Relaxed structures from a DFT study of a neutral C atom on Si's site in clean Si(001)-2×1

They can include metastable forms and reference structures, such as a clean host or a free molecule. Learned potentials proposed many of the starting structures, and made any amorphous part.

A slab (CH32Si223), relaxed in r2SCAN+rVV10 with the first 64 atoms held:
256
Lattice="15.3748 0 0 0 15.3748 0 0 0 32.5" pbc="T T F"
H 1.133 1.922 6
H 2.711 1.922 6
H 4.977 1.922 6
H 6.554 1.922 6
H 8.82 1.922 6
H 10.398 1.922 6
H 12.664 1.922 6
H 14.242 1.922 6
H 1.133 5.766 6
H 2.711 5.766 6
H 4.977 5.766 6
H 6.554 5.766 6
H 8.82 5.766 6
H 10.398 5.766 6
H 12.664 5.766 6
H 14.242 5.766 6
H 1.133 9.609 6
H 2.711 9.609 6
H 4.977 9.609 6
H 6.554 9.609 6
H 8.82 9.609 6
H 10.398 9.609 6
H 12.664 9.609 6
H 14.242 9.609 6
H 1.133 13.453 6
H 2.711 13.453 6
H 4.977 13.453 6
H 6.554 13.453 6
H 8.82 13.453 6
H 10.398 13.453 6
H 12.664 13.453 6
H 14.242 13.453 6
Si 0 1.922 6.968
Si 3.844 1.922 6.968
Si 7.687 1.922 6.968
Si 11.531 1.922 6.968
Si 0 5.766 6.968
Si 3.844 5.766 6.968
Si 7.687 5.766 6.968
Si 11.531 5.766 6.968
Si 0 9.609 6.968
Si 3.844 9.609 6.968
Si 7.687 9.609 6.968
Si 11.531 9.609 6.968
Si 0 13.453 6.968
Si 3.844 13.453 6.968
Si 7.687 13.453 6.968
Si 11.531 13.453 6.968
Si 0 0 8.327
Si 3.844 0 8.327
Si 7.687 0 8.327
Si 11.531 0 8.327
Si 0 3.844 8.327
Si 3.844 3.844 8.327
Si 7.687 3.844 8.327
Si 11.531 3.844 8.327
Si 0 7.687 8.327
Si 3.844 7.687 8.327
Si 7.687 7.687 8.327
Si 11.531 7.687 8.327
Si 0 11.531 8.327
Si 3.844 11.531 8.327
Si 7.687 11.531 8.327
Si 11.531 11.531 8.327
Si 1.922 0 9.679
Si 5.765 0 9.688
Si 9.61 0 9.68
Si 13.453 0 9.687
Si 1.922 3.844 9.68
Si 5.765 3.844 9.688
Si 9.609 3.844 9.681
Si 13.453 3.843 9.689
Si 1.922 7.687 9.681
Si 5.765 7.687 9.689
Si 9.61 7.687 9.681
Si 13.453 7.687 9.689
Si 1.922 11.531 9.68
Si 5.765 11.531 9.688
Si 9.609 11.531 9.681
Si 13.453 11.532 9.689
Si 1.922 1.921 11.033
Si 5.765 1.921 11.05
Si 9.609 1.921 11.035
Si 13.454 1.92 11.05
Si 1.922 5.765 11.036
Si 9.609 5.765 11.036
Si 1.922 9.609 11.036
Si 9.609 9.61 11.036
Si 1.922 13.453 11.033
Si 5.765 13.454 11.05
Si 9.609 13.454 11.035
Si 13.454 13.455 11.05
Si 5.765 5.765 11.051
Si 13.453 5.765 11.05
Si 5.765 9.61 11.051
Si 13.453 9.61 11.05
Si 0.011 1.919 12.4
Si 3.833 1.921 12.4
Si 7.695 1.92 12.4
Si 11.523 1.921 12.4
Si 0.009 5.764 12.403
Si 3.834 5.765 12.403
Si 7.695 5.765 12.402
Si 11.523 5.765 12.402
Si 0.009 9.61 12.403
Si 3.834 9.61 12.403
Si 7.695 9.609 12.402
Si 11.523 9.611 12.402
Si 0.011 13.455 12.4
Si 3.834 13.454 12.4
Si 7.695 13.454 12.4
Si 11.523 13.454 12.4
Si 0.018 0 13.763
Si 3.825 0 13.76
Si 7.696 0 13.762
Si 11.515 0 13.76
Si 0.017 3.839 13.758
Si 3.832 3.841 13.761
Si 7.703 3.841 13.759
Si 11.522 3.841 13.76
Si 0.01 7.687 13.761
Si 3.826 7.688 13.762
Si 7.695 7.687 13.761
Si 11.514 7.688 13.759
Si 0.018 11.535 13.758
Si 3.832 11.535 13.761
Si 7.703 11.533 13.759
Si 11.523 11.534 13.76
Si 5.757 0 15.092
Si 9.605 0 15.147
Si 13.454 0 15.086
Si 1.923 3.838 15.148
Si 5.768 3.839 15.09
Si 9.613 3.839 15.144
Si 13.46 3.837 15.09
Si 5.759 7.687 15.093
Si 9.605 7.687 15.145
Si 13.448 7.687 15.091
Si 1.923 11.537 15.148
Si 5.768 11.536 15.09
Si 9.613 11.536 15.144
Si 13.46 11.537 15.09
Si 1.924 0 15.159
Si 1.917 7.687 15.15
Si 5.764 1.919 16.442
Si 13.458 1.915 16.44
Si 5.761 5.76 16.435
Si 13.454 5.761 16.434
Si 5.761 9.615 16.435
Si 13.454 9.614 16.434
Si 5.764 13.456 16.442
Si 13.458 13.46 16.439
Si 1.928 1.923 16.532
Si 9.609 1.92 16.519
Si 1.918 5.76 16.516
Si 9.606 5.761 16.511
Si 1.918 9.615 16.516
Si 9.606 9.613 16.51
Si 1.927 13.452 16.532
Si 9.61 13.455 16.519
Si 7.645 1.916 17.839
Si 11.576 1.91 17.835
Si 15.334 1.917 17.846
Si 3.879 5.758 17.833
Si 7.644 5.759 17.828
Si 11.572 5.755 17.825
Si 15.331 5.763 17.838
Si 3.879 9.616 17.833
Si 7.644 9.617 17.828
Si 11.571 9.619 17.825
Si 15.331 9.613 17.838
Si 7.645 13.459 17.838
Si 11.577 13.464 17.835
Si 15.334 13.458 17.846
Si 3.893 1.929 17.855
Si 3.892 13.446 17.855
Si 3.932 0 19.206
Si 7.657 0 19.209
Si 11.607 -0.001 19.213
Si 15.334 0 19.216
Si 7.603 3.837 19.193
Si 11.573 3.83 19.186
Si 15.294 3.842 19.2
Si 3.897 3.855 19.22
Si 3.911 7.687 19.173
Si 7.638 7.688 19.169
Si 11.61 7.687 19.161
Si 15.339 7.688 19.195
Si 3.896 11.52 19.22
Si 7.603 11.538 19.192
Si 11.573 11.544 19.186
Si 15.294 11.534 19.2
Si 1.954 0 20.44
Si 1.895 3.845 20.435
Si 9.586 3.788 20.412
Si 1.95 7.687 20.432
Si 9.634 7.687 20.378
Si 1.895 11.53 20.436
Si 9.586 11.586 20.412
Si 9.635 0 20.464
Si 5.77 7.688 20.637
Si 5.8 0 20.685
Si 13.471 0 20.696
Si 13.421 3.835 20.674
Si 5.762 3.868 20.705
Si 13.466 7.688 20.65
Si 5.761 11.506 20.705
Si 13.421 11.54 20.674
Si 9.568 5.739 21.666
Si 9.568 9.636 21.666
Si 1.921 1.924 21.769
Si 9.596 1.915 21.802
Si 1.922 5.766 21.769
Si 1.922 9.609 21.768
Si 1.921 13.451 21.77
Si 9.596 13.459 21.803
Si 5.768 1.929 22.084
Si 13.438 1.926 22.102
Si 5.799 5.818 22.095
Si 13.46 5.775 22.056
Si 5.799 9.557 22.094
Si 13.46 9.601 22.056
Si 5.768 13.446 22.083
Si 13.439 13.449 22.102
Si 11.381 5.74 23.215
Si 11.381 9.636 23.216
Si 3.732 1.82 23.315
Si 0.112 2.03 23.319
Si 7.781 2.068 23.346
Si 0.109 5.656 23.315
Si 3.743 5.884 23.31
Si 7.884 5.974 23.28
Si 7.884 9.402 23.281
Si 3.743 9.492 23.309
Si 0.11 9.716 23.314
Si 0.112 13.343 23.32
Si 7.781 13.305 23.346
Si 3.733 13.557 23.315
Si 11.405 1.8 23.361
Si 11.405 13.574 23.36
C 8.499 7.687 23.791
Si 10.284 7.688 23.86
Si 10.433 3.791 24.044
Si 2.865 3.855 24.05
Si 0.987 7.686 24.048
Si 2.865 11.521 24.049
Si 10.431 11.585 24.045
Si 0.996 -0.001 24.052
Si 8.651 -0.001 24.085
Si 8.244 4.008 24.689
Si 8.242 11.366 24.692
Si 3.216 0.001 24.769
Si 10.874 0 24.809
Si 0.64 3.845 24.772
Si 3.202 7.688 24.77
Si 0.641 11.528 24.772

A slab (CH32Si223), relaxed in r2SCAN+rVV10 with the first 64 atoms held:
256
Lattice="15.3748 0 0 0 15.3748 0 0 0 32.5" pbc="T T F"
H 1.133 1.922 6
H 2.711 1.922 6
H 4.977 1.922 6
H 6.554 1.922 6
H 8.82 1.922 6
H 10.398 1.922 6
H 12.664 1.922 6
H 14.242 1.922 6
H 1.133 5.766 6
H 2.711 5.766 6
H 4.977 5.766 6
H 6.554 5.766 6
H 8.82 5.766 6
H 10.398 5.766 6
H 12.664 5.766 6
H 14.242 5.766 6
H 1.133 9.609 6
H 2.711 9.609 6
H 4.977 9.609 6
H 6.554 9.609 6
H 8.82 9.609 6
H 10.398 9.609 6
H 12.664 9.609 6
H 14.242 9.609 6
H 1.133 13.453 6
H 2.711 13.453 6
H 4.977 13.453 6
H 6.554 13.453 6
H 8.82 13.453 6
H 10.398 13.453 6
H 12.664 13.453 6
H 14.242 13.453 6
Si 0 1.922 6.968
Si 3.844 1.922 6.968
Si 7.687 1.922 6.968
Si 11.531 1.922 6.968
Si 0 5.766 6.968
Si 3.844 5.766 6.968
Si 7.687 5.766 6.968
Si 11.531 5.766 6.968
Si 0 9.609 6.968
Si 3.844 9.609 6.968
Si 7.687 9.609 6.968
Si 11.531 9.609 6.968
Si 0 13.453 6.968
Si 3.844 13.453 6.968
Si 7.687 13.453 6.968
Si 11.531 13.453 6.968
Si 0 0 8.327
Si 3.844 0 8.327
Si 7.687 0 8.327
Si 11.531 0 8.327
Si 0 3.844 8.327
Si 3.844 3.844 8.327
Si 7.687 3.844 8.327
Si 11.531 3.844 8.327
Si 0 7.687 8.327
Si 3.844 7.687 8.327
Si 7.687 7.687 8.327
Si 11.531 7.687 8.327
Si 0 11.531 8.327
Si 3.844 11.531 8.327
Si 7.687 11.531 8.327
Si 11.531 11.531 8.327
Si 1.922 0 9.679
Si 5.765 0 9.688
Si 9.609 0 9.68
Si 13.453 0 9.688
Si 1.922 3.844 9.679
Si 5.765 3.843 9.689
Si 9.61 3.843 9.681
Si 13.454 3.843 9.689
Si 1.921 7.687 9.68
Si 5.765 7.687 9.689
Si 9.609 7.687 9.681
Si 13.453 7.687 9.689
Si 1.922 11.531 9.679
Si 5.765 11.531 9.689
Si 9.61 11.531 9.681
Si 13.454 11.532 9.689
Si 1.922 1.922 11.033
Si 9.609 1.921 11.036
Si 1.921 5.765 11.035
Si 9.61 5.765 11.036
Si 1.922 9.61 11.035
Si 9.61 9.61 11.036
Si 1.922 13.453 11.033
Si 9.609 13.453 11.036
Si 5.764 1.921 11.051
Si 13.454 1.921 11.05
Si 5.765 5.765 11.05
Si 13.454 5.765 11.05
Si 5.765 9.61 11.05
Si 13.454 9.61 11.05
Si 5.764 13.454 11.051
Si 13.454 13.454 11.05
Si 0.011 1.92 12.401
Si 3.832 1.922 12.401
Si 7.695 1.921 12.401
Si 11.524 1.921 12.401
Si 0.009 5.764 12.402
Si 3.834 5.765 12.401
Si 7.696 5.764 12.401
Si 11.524 5.765 12.401
Si 0.01 9.61 12.402
Si 3.834 9.61 12.402
Si 7.696 9.61 12.401
Si 11.523 9.61 12.401
Si 0.011 13.454 12.401
Si 3.832 13.454 12.401
Si 7.695 13.453 12.401
Si 11.524 13.454 12.401
Si 0.025 0 13.763
Si 3.828 0 13.76
Si 7.703 0 13.761
Si 11.524 0 13.762
Si 0.011 3.841 13.761
Si 3.824 3.843 13.76
Si 7.696 3.842 13.76
Si 11.516 3.842 13.759
Si 0.019 7.687 13.759
Si 3.831 7.688 13.76
Si 7.704 7.687 13.758
Si 11.524 7.688 13.76
Si 0.011 11.533 13.761
Si 3.824 11.532 13.76
Si 7.695 11.532 13.761
Si 11.516 11.533 13.759
Si 5.763 0 15.086
Si 9.614 0 15.147
Si 13.465 0 15.088
Si 5.758 3.841 15.09
Si 9.606 3.841 15.144
Si 13.449 3.84 15.092
Si 1.925 7.687 15.15
Si 5.769 7.687 15.087
Si 9.614 7.687 15.144
Si 13.461 7.687 15.091
Si 5.758 11.534 15.091
Si 9.606 11.534 15.144
Si 13.449 11.534 15.092
Si 1.929 0 15.162
Si 1.916 3.841 15.151
Si 1.916 11.534 15.151
Si 5.759 1.917 16.436
Si 13.46 1.918 16.439
Si 5.761 5.765 16.434
Si 13.457 5.764 16.436
Si 5.761 9.609 16.434
Si 13.456 9.611 16.436
Si 5.759 13.458 16.436
Si 13.46 13.457 16.439
Si 1.925 1.926 16.533
Si 9.61 1.921 16.518
Si 1.918 5.764 16.519
Si 9.611 5.763 16.511
Si 1.918 9.611 16.52
Si 9.611 9.611 16.511
Si 1.925 13.449 16.533
Si 9.61 13.454 16.518
Si 7.64 1.914 17.828
Si 11.578 1.913 17.833
Si 3.881 5.764 17.835
Si 7.646 5.763 17.825
Si 11.574 5.762 17.829
Si 15.332 5.765 17.844
Si 3.882 9.61 17.835
Si 7.645 9.613 17.825
Si 11.574 9.612 17.829
Si 15.331 9.61 17.844
Si 7.64 13.462 17.829
Si 11.578 13.461 17.834
Si 3.891 1.927 17.854
Si 15.333 1.926 17.85
Si 3.891 13.447 17.854
Si 15.333 13.45 17.851
Si 3.885 0 19.21
Si 7.607 0 19.2
Si 11.564 0 19.209
Si 15.29 0 19.206
Si 7.641 3.837 19.177
Si 11.629 3.836 19.182
Si 15.336 3.85 19.214
Si 3.94 3.856 19.212
Si 3.864 7.687 19.187
Si 7.602 7.688 19.175
Si 11.566 7.687 19.181
Si 15.281 7.688 19.203
Si 3.94 11.518 19.212
Si 7.641 11.539 19.177
Si 11.629 11.538 19.182
Si 15.336 11.525 19.214
Si 1.893 0 20.439
Si 1.957 3.847 20.439
Si 9.637 3.793 20.378
Si 1.883 7.688 20.435
Si 9.578 7.687 20.404
Si 1.957 11.528 20.439
Si 9.637 11.582 20.378
Si 9.576 0 20.451
Si 5.728 7.687 20.643
Si 5.747 -0.001 20.685
Si 13.422 0 20.686
Si 5.816 3.865 20.694
Si 13.474 3.852 20.692
Si 13.408 7.687 20.679
Si 5.816 11.51 20.694
Si 13.474 11.523 20.692
Si 9.626 5.712 21.676
Si 9.626 9.662 21.675
Si 1.926 1.923 21.77
Si 9.61 1.924 21.769
Si 1.923 5.769 21.773
Si 1.923 9.606 21.773
Si 1.925 13.452 21.77
Si 9.609 13.451 21.77
Si 5.776 1.933 22.08
Si 13.449 1.924 22.09
Si 5.796 5.812 22.092
Si 13.426 5.779 22.102
Si 5.795 9.563 22.092
Si 13.426 9.596 22.103
Si 5.776 13.441 22.08
Si 13.449 13.451 22.09
Si 0.117 1.816 23.32
Si 7.809 1.884 23.317
Si 3.741 2.035 23.312
Si 11.409 2.038 23.321
Si 11.352 5.645 23.303
Si 3.744 5.672 23.314
Si 0.105 5.874 23.32
Si 7.879 6.041 23.27
Si 7.879 9.333 23.27
Si 0.105 9.499 23.321
Si 3.744 9.704 23.315
Si 11.352 9.731 23.303
Si 3.74 13.341 23.311
Si 11.408 13.339 23.321
Si 7.809 13.49 23.317
Si 0.117 13.557 23.319
C 8.563 7.687 23.833
Si 10.361 7.688 23.923
Si 2.873 0.001 24.049
Si 10.526 0.001 24.038
Si 1 3.848 24.051
Si 8.685 3.955 24.093
Si 2.844 7.688 24.058
Si 8.684 11.419 24.093
Si 0.998 11.524 24.052
Si 8.311 0 24.733
Si 0.653 -0.001 24.768
Si 10.905 3.85 24.792
Si 3.224 3.852 24.766
Si 0.624 7.686 24.78
Si 3.223 11.524 24.765
Si 10.906 11.527 24.791

A slab (CH32Si223), relaxed in r2SCAN+rVV10 with the first 64 atoms held:
256
Lattice="15.3748 0 0 0 15.3748 0 0 0 32.5" pbc="T T F"
H 1.133 1.922 6
H 2.711 1.922 6
H 4.977 1.922 6
H 6.554 1.922 6
H 8.82 1.922 6
H 10.398 1.922 6
H 12.664 1.922 6
H 14.242 1.922 6
H 1.133 5.766 6
H 2.711 5.766 6
H 4.977 5.766 6
H 6.554 5.766 6
H 8.82 5.766 6
H 10.398 5.766 6
H 12.664 5.766 6
H 14.242 5.766 6
H 1.133 9.609 6
H 2.711 9.609 6
H 4.977 9.609 6
H 6.554 9.609 6
H 8.82 9.609 6
H 10.398 9.609 6
H 12.664 9.609 6
H 14.242 9.609 6
H 1.133 13.453 6
H 2.711 13.453 6
H 4.977 13.453 6
H 6.554 13.453 6
H 8.82 13.453 6
H 10.398 13.453 6
H 12.664 13.453 6
H 14.242 13.453 6
Si 0 1.922 6.968
Si 3.844 1.922 6.968
Si 7.687 1.922 6.968
Si 11.531 1.922 6.968
Si 0 5.766 6.968
Si 3.844 5.766 6.968
Si 7.687 5.766 6.968
Si 11.531 5.766 6.968
Si 0 9.609 6.968
Si 3.844 9.609 6.968
Si 7.687 9.609 6.968
Si 11.531 9.609 6.968
Si 0 13.453 6.968
Si 3.844 13.453 6.968
Si 7.687 13.453 6.968
Si 11.531 13.453 6.968
Si 0 0 8.327
Si 3.844 0 8.327
Si 7.687 0 8.327
Si 11.531 0 8.327
Si 0 3.844 8.327
Si 3.844 3.844 8.327
Si 7.687 3.844 8.327
Si 11.531 3.844 8.327
Si 0 7.687 8.327
Si 3.844 7.687 8.327
Si 7.687 7.687 8.327
Si 11.531 7.687 8.327
Si 0 11.531 8.327
Si 3.844 11.531 8.327
Si 7.687 11.531 8.327
Si 11.531 11.531 8.327
Si 1.921 -0.001 9.681
Si 5.766 0 9.688
Si 9.61 -0.001 9.68
Si 13.454 0 9.688
Si 1.921 3.843 9.681
Si 5.765 3.843 9.688
Si 9.609 3.844 9.68
Si 13.453 3.844 9.688
Si 1.921 7.687 9.68
Si 5.766 7.688 9.688
Si 9.61 7.687 9.68
Si 13.453 7.687 9.688
Si 1.92 11.531 9.681
Si 5.765 11.532 9.688
Si 9.61 11.532 9.681
Si 13.454 11.532 9.688
Si 1.919 1.921 11.035
Si 5.765 1.921 11.05
Si 9.61 1.921 11.035
Si 13.453 1.922 11.048
Si 1.92 5.765 11.035
Si 5.765 5.766 11.05
Si 9.611 5.766 11.035
Si 13.454 5.766 11.049
Si 1.92 9.609 11.035
Si 5.765 9.61 11.05
Si 9.611 9.61 11.035
Si 13.454 9.609 11.048
Si 1.917 13.452 11.037
Si 9.612 13.453 11.037
Si 5.765 13.453 11.05
Si 13.457 13.454 11.051
Si 0.006 1.921 12.403
Si 3.832 1.921 12.399
Si 7.697 1.92 12.399
Si 11.525 1.922 12.4
Si 0.008 5.766 12.404
Si 3.833 5.766 12.4
Si 7.697 5.766 12.4
Si 11.525 5.766 12.401
Si 0.007 9.608 12.403
Si 3.833 9.61 12.4
Si 7.697 9.61 12.399
Si 11.525 9.61 12.4
Si 0.007 13.454 12.412
Si 3.832 13.452 12.399
Si 7.697 13.453 12.401
Si 11.528 13.453 12.402
Si 0.005 0.005 13.771
Si 3.82 -0.002 13.757
Si 7.698 0 13.761
Si 11.519 0.001 13.759
Si 0.016 3.843 13.761
Si 3.832 3.843 13.757
Si 7.706 3.842 13.756
Si 11.526 3.843 13.759
Si 0.007 7.688 13.764
Si 3.824 7.689 13.757
Si 7.698 7.688 13.758
Si 11.517 7.688 13.758
Si 0.014 11.527 13.767
Si 3.831 11.532 13.759
Si 7.707 11.531 13.758
Si 11.528 11.53 13.76
Si 13.443 0.003 15.107
Si 1.925 3.845 15.147
Si 5.77 3.841 15.083
Si 9.617 3.842 15.141
Si 13.459 3.841 15.096
Si 1.917 7.691 15.148
Si 5.759 7.689 15.085
Si 9.608 7.688 15.142
Si 13.446 7.685 15.098
Si 5.769 11.531 15.084
Si 9.62 11.532 15.142
Si 13.457 11.523 15.104
Si 5.754 15.372 15.083
Si 9.611 15.373 15.143
Si 1.916 0.009 15.154
Si 1.926 11.531 15.151
Si 5.759 1.918 16.428
Si 5.765 5.764 16.426
Si 13.453 5.762 16.445
Si 5.765 9.611 16.432
Si 13.446 13.448 16.448
Si 5.76 13.452 16.43
Si 1.929 1.933 16.53
Si 9.617 1.92 16.51
Si 13.451 1.929 16.458
Si 1.921 5.768 16.515
Si 9.613 5.764 16.509
Si 1.927 9.609 16.524
Si 9.618 9.611 16.51
Si 13.452 9.599 16.459
Si 1.907 13.457 16.517
Si 9.614 13.452 16.514
Si 7.647 1.904 17.808
Si 15.34 1.927 17.849
Si 3.887 5.772 17.826
Si 7.648 5.763 17.817
Si 11.569 5.757 17.84
Si 15.337 5.768 17.84
Si 3.894 9.611 17.844
Si 7.654 9.617 17.816
Si 15.342 9.608 17.85
Si 3.873 13.463 17.821
Si 7.647 13.452 17.821
Si 3.896 1.948 17.852
Si 11.564 1.929 17.856
Si 11.564 9.597 17.856
Si 11.567 13.443 17.851
Si 15.323 13.454 17.85
Si 3.92 0.008 19.18
Si 15.33 0.004 19.21
Si 7.598 3.823 19.15
Si 3.906 3.881 19.219
Si 11.55 3.853 19.226
Si 15.305 3.852 19.205
Si 3.949 7.679 19.196
Si 7.665 7.693 19.162
Si 11.613 7.664 19.211
Si 15.363 7.683 19.207
Si 3.862 11.548 19.182
Si 7.598 11.535 19.179
Si 11.551 11.518 19.218
Si 15.272 11.529 19.21
Si 7.653 15.367 19.18
Si 11.616 15.372 19.201
Si 1.951 0.008 20.428
Si 9.531 3.794 20.431
Si 1.911 3.869 20.441
Si 9.623 7.61 20.434
Si 1.984 7.686 20.441
Si 1.88 11.544 20.43
Si 9.555 11.492 20.443
Si 9.636 15.332 20.423
Si 5.79 0.008 20.643
Si 5.723 11.564 20.64
Si 13.472 0.007 20.695
Si 13.431 3.842 20.674
Si 5.792 3.891 20.682
Si 5.835 7.685 20.657
Si 13.496 7.691 20.668
Si 13.406 11.519 20.703
Si 1.928 1.934 21.752
Si 9.591 1.865 21.763
Si 9.441 5.686 21.804
Si 2.034 5.777 21.8
Si 9.569 9.544 21.753
Si 1.914 9.619 21.756
Si 9.595 13.417 21.767
Si 1.913 13.465 21.767
Si 5.754 1.935 22.023
Si 5.73 9.636 22.006
Si 13.446 1.938 22.102
Si 6.099 5.806 22.113
Si 13.484 5.771 22.053
Si 13.427 9.583 22.108
Si 5.756 13.476 22.057
Si 13.434 13.454 22.097
C 7.875 5.844 22.995
Si 11.402 5.85 23.237
Si 3.743 1.834 23.281
Si 11.39 1.818 23.328
Si 0.131 2.043 23.311
Si 7.743 2.186 23.274
Si 0.166 5.664 23.317
Si 3.942 5.887 23.33
Si 3.733 9.527 23.285
Si 11.35 9.453 23.313
Si 0.115 9.703 23.319
Si 7.719 9.671 23.265
Si 0.105 13.351 23.323
Si 7.788 13.426 23.29
Si 3.731 13.585 23.304
Si 11.39 13.563 23.328
Si 8.512 7.493 23.735
Si 1.006 0.007 24.041
Si 8.645 0.16 24.049
Si 2.94 3.892 24.029
Si 10.483 3.886 23.974
Si 1.046 7.685 24.049
Si 10.506 11.514 24.03
Si 2.858 11.552 24.039
Si 8.171 4.323 24.333
Si 10.668 7.586 24.675
Si 3.282 7.703 24.746
Si 8.289 11.523 24.698
Si 3.229 0.028 24.76
Si 10.864 0.017 24.786
Si 0.711 3.855 24.765
Si 0.639 11.529 24.767
